Relaxed structures: Ag2ZnTiTe4

In Ag2ZnTiTe4, every Ti atom was replaced by Si, V or Ge. Each began in the structure of Ag2ZnTiTe4, and the atoms and the lattice relaxed within its symmetry.

Ag2ZnTiTe4 (I-4), relaxed in BEEF-vdW (VASP):
{"group": "I-4", "cell": {"a": 6.463, "c": 12.433}, "sites": [["Ag", "2a", 0, 0, 0], ["Ag", "2d", 0, 0.5, 0.75], ["Te", "8g", 0.226, 0.7463, 0.3734], ["Ti", "2c", 0, 0.5, 0.25], ["Zn", "2b", 0, 0, 0.5]]}

Ag2ZnTiTe4 (I-4), relaxed in LDA (CP2K):
{"group": "I-4", "cell": {"a": 6.206, "c": 12.11}, "sites": [["Ag", "2a", 0, 0, 0], ["Ag", "2d", 0, 0.5, 0.75], ["Te", "8g", 0.2312, 0.7488, 0.3745], ["Ti", "2c", 0, 0.5, 0.25], ["Zn", "2b", 0, 0, 0.5]]}

Ag2ZnVTe4 (I-4), spin-polarized, relaxed in PBEsol (our DFT code):
{"group": "I-4", "cell": {"a": 6.235, "c": 11.923}, "sites": [["Ag", "2a", 0, 0, 0], ["Ag", "2d", 0, 0.5, 0.75], ["Te", "8g", 0.2285, 0.7444, 0.3724], ["V", "2c", 0, 0.5, 0.25], ["Zn", "2b", 0, 0, 0.5]]}

Ag2ZnVTe4 (I-4), spin-polarized, relaxed in HSE06 (our DFT code):
{"group": "I-4", "cell": {"a": 6.359, "c": 12.161}, "sites": [["Ag", "2a", 0, 0, 0], ["Ag", "2d", 0, 0.5, 0.75], ["Te", "8g", 0.2283, 0.7479, 0.3731], ["V", "2c", 0, 0.5, 0.25], ["Zn", "2b", 0, 0, 0.5]]}

Ag2ZnGeTe4 (I-4), relaxed in BEEF-vdW (VASP):
{"group": "I-4", "cell": {"a": 6.485, "c": 12.328}, "sites": [["Ag", "2a", 0, 0, 0], ["Ag", "2d", 0, 0.5, 0.75], ["Ge", "2c", 0, 0.5, 0.25], ["Te", "8g", 0.2296, 0.7457, 0.3756], ["Zn", "2b", 0, 0, 0.5]]}

Ag2ZnGeTe4 (I-4), relaxed in LDA (CP2K):
{"group": "I-4", "cell": {"a": 6.226, "c": 12.022}, "sites": [["Ag", "2a", 0, 0, 0], ["Ag", "2d", 0, 0.5, 0.75], ["Ge", "2c", 0, 0.5, 0.25], ["Te", "8g", 0.2343, 0.7484, 0.3762], ["Zn", "2b", 0, 0, 0.5]]}

Ag2ZnSiTe4 (I-4), held on the lattice of Ag2ZnTiTe4, relaxed in r2SCAN (our DFT code):
{"group": "I-4", "cell": {"a": 6.344, "c": 12.25}, "sites": [["Ag", "2a", 0, 0, 0], ["Ag", "2d", 0, 0.5, 0.75], ["Si", "2c", 0, 0.5, 0.25], ["Te", "8g", 0.223, 0.7395, 0.3723], ["Zn", "2b", 0, 0, 0.5]]}

Ag2ZnSiTe4 (I-4), held on the lattice of Ag2ZnTiTe4, relaxed in PBEsol (our DFT code):
{"group": "I-4", "cell": {"a": 6.241, "c": 12.191}, "sites": [["Ag", "2a", 0, 0, 0], ["Ag", "2d", 0, 0.5, 0.75], ["Si", "2c", 0, 0.5, 0.25], ["Te", "8g", 0.2285, 0.7415, 0.3729], ["Zn", "2b", 0, 0, 0.5]]}

Ag2ZnSiTe4 (I-4), held on the lattice of Ag2ZnTiTe4, relaxed in HSE06 (our DFT code):
{"group": "I-4", "cell": {"a": 6.372, "c": 12.256}, "sites": [["Ag", "2a", 0, 0, 0], ["Ag", "2d", 0, 0.5, 0.75], ["Si", "2c", 0, 0.5, 0.25], ["Te", "8g", 0.2213, 0.7375, 0.3715], ["Zn", "2b", 0, 0, 0.5]]}
